Relaxed structures: Pnma ScAlO3(100) on P41212 SiO2(100)

1 cell of ScAlO3(100) on 1 of SiO2(100), with [001] along [010]; the film is strained by +0.6% and −4.6% in the plane and +1.7% along its normal. The learned potential PET-MAD placed the film on the substrate, for up to three pairs of terminations. DFT then relaxed up to 6 Å on each side of the interface, with the rest of the substrate held and the rest of the film rigid, and the same atoms of each slab alone.

The strained slab of Pnma ScAlO3(100) alone (14 Al, 42 O and 14 Sc atoms), relaxed in r2SCAN+rVV10:
70
Lattice="4.9536 0 0 0 6.8552 0 0 0 30.72" pbc="T T F"
O 1.244 3.633 6.563
O 1.243 6.729 6.561
O 3.97 5.181 7.016
Sc 1.901 1.754 7.118
O 4.829 1.754 7.43
Al 4.627 3.582 7.495
Al 4.627 6.781 7.494
Sc 2.063 5.182 7.61
O 3.007 0.426 8.413
O 3.007 3.079 8.414
O 0.462 3.842 9.101
O 0.462 6.519 9.1
Sc 4.373 1.753 9.643
O 2.633 5.181 9.781
Al 2.034 0.018 10.038
Al 2.034 3.488 10.038
O 1.444 1.753 10.226
Sc 4.572 5.181 10.477
O 3.559 0.444 11.077
O 3.559 3.062 11.078
O 1.091 3.876 11.688
O 1.091 6.485 11.687
Sc 2.104 1.754 12.308
O 3.909 5.181 12.474
Al 4.499 0.04 12.706
Al 4.499 3.467 12.705
O 0.137 1.753 12.936
Sc 1.942 5.181 13.102
O 2.954 0.448 13.723
O 2.953 3.059 13.725
O 0.476 3.874 14.344
O 0.479 6.487 14.342
Sc 4.419 1.754 14.964
O 2.614 5.181 15.13
Al 2.023 0.039 15.362
Al 2.023 3.468 15.361
O 1.432 1.754 15.592
Sc 4.581 5.182 15.758
O 3.569 0.447 16.378
O 3.568 3.058 16.381
O 1.091 3.876 16.999
O 1.091 6.485 16.998
Sc 2.104 1.754 17.619
O 3.909 5.181 17.785
Al 4.499 0.04 18.017
Al 4.499 3.467 18.017
O 0.137 1.753 18.247
Sc 1.942 5.181 18.414
O 2.954 0.448 19.034
O 2.953 3.059 19.036
O 0.486 3.872 19.64
O 0.488 6.49 19.639
Sc 4.428 1.754 20.247
O 2.601 5.181 20.489
Al 2.011 0.06 20.68
Al 2.011 3.447 20.679
O 1.413 1.753 20.939
Sc 4.628 5.181 21.069
O 3.585 0.414 21.615
O 3.584 3.093 21.617
O 1.036 3.856 22.307
O 1.036 6.505 22.306
Sc 1.978 1.755 23.109
Al 4.369 0.152 23.221
Al 4.369 3.354 23.222
O 4.163 5.181 23.292
Sc 2.146 5.182 23.591
O 0.078 1.753 23.703
O 2.798 0.212 24.164
O 2.798 3.296 24.166

The interface (14 Al, 74 O, 14 Sc and 16 Si atoms), relaxed in r2SCAN+rVV10:
118
Lattice="4.9536 0 0 0 6.8552 0 0 0 51.84" pbc="T T F"
O 3.676 0.324 6.518
Si 3.956 0.175 7.995
O 0.573 6.581 8.464
O 3.128 5.717 8.777
O 3.649 1.395 9.065
Si 1.604 5.606 9.069
O 1.16 4.533 10.118
Si 3.381 1.703 10.603
O 1.815 2.079 10.837
O 4.274 2.967 11.083
Si 0.876 3.332 11.194
O 3.744 0.414 11.517
O 1.174 3.877 12.668
Si 3.989 0 13.063
O 0.569 6.405 13.273
O 3.046 5.591 13.401
Si 1.513 5.141 13.611
O 3.651 1.264 14.007
O 1.302 4.691 15.145
Si 3.441 1.714 15.54
O 1.908 2.164 15.75
O 4.385 2.978 15.878
Si 0.964 3.428 16.088
O 3.779 0.45 16.483
O 1.174 3.877 17.621
Si 3.989 0 18.017
O 0.569 6.405 18.227
O 3.046 5.591 18.355
Si 1.513 5.141 18.565
O 3.651 1.264 18.96
O 1.302 4.691 20.098
Si 3.441 1.714 20.494
O 1.908 2.164 20.704
O 4.385 2.978 20.832
Si 0.964 3.428 21.042
O 3.764 0.608 21.62
O 1.22 3.843 22.562
O 0.796 6.44 22.886
Si 4.171 6.776 23.024
O 3.263 5.434 23.096
Si 1.691 5.175 23.334
O 3.943 0.709 24.421
O 1.379 4.864 24.872
O 2.053 2.256 25.213
Si 3.516 1.692 25.634
O 4.534 2.972 25.614
Si 1.12 3.501 25.668
O 3.545 1.22 27.206
O 1.328 3.848 27.196
O 3.802 5.036 27.745
Sc 4.594 3.226 28.22
O 1.575 6.482 28.223
Al 2.203 4.785 28.536
Al 2.208 1.239 28.666
O 2.748 2.967 28.926
Sc 4.657 6.396 28.897
O 0.574 1.694 29.423
O 0.642 4.381 29.624
O 3.14 0.834 30.167
O 3.062 5.107 30.282
Sc 2.102 3.104 30.855
O 0.305 6.467 30.969
Al 4.659 1.308 31.182
Al 4.643 4.763 31.233
O 4.083 3.018 31.443
Sc 2.255 6.452 31.63
O 1.257 1.717 32.197
O 1.221 4.357 32.27
O 3.719 0.909 32.855
O 3.719 5.155 32.856
Sc 4.732 3.033 33.476
O 1.584 6.46 33.642
Al 2.174 1.319 33.874
Al 2.174 4.746 33.873
O 2.765 3.033 34.105
Sc 4.57 6.461 34.271
O 0.629 1.727 34.891
O 0.627 4.338 34.893
O 3.107 0.911 35.51
O 3.105 5.153 35.512
Sc 2.093 3.033 36.132
O 0.288 6.461 36.298
Al 4.652 1.319 36.53
Al 4.651 4.747 36.529
O 4.061 3.033 36.761
Sc 2.256 6.461 36.927
O 1.244 1.727 37.546
O 1.243 4.338 37.549
O 3.719 0.909 38.166
O 3.719 5.155 38.167
Sc 4.732 3.033 38.788
O 1.584 6.46 38.954
Al 2.174 1.319 39.185
Al 2.174 4.746 39.185
O 2.765 3.033 39.416
Sc 4.57 6.461 39.582
O 0.629 1.727 40.203
O 0.627 4.338 40.204
O 3.116 0.914 40.807
O 3.115 5.152 40.809
Sc 2.102 3.034 41.415
O 0.275 6.46 41.658
Al 4.64 1.339 41.848
Al 4.639 4.726 41.848
O 4.041 3.032 42.107
Sc 2.303 6.46 42.238
O 1.26 1.693 42.784
O 1.259 4.372 42.786
O 3.665 0.929 43.474
O 3.664 5.136 43.476
Sc 4.607 3.034 44.277
Al 2.044 1.431 44.389
Al 2.044 4.634 44.391
O 1.838 6.46 44.461
Sc 4.774 6.461 44.759
O 2.707 3.032 44.871
O 0.473 1.492 45.332
O 0.473 4.576 45.334
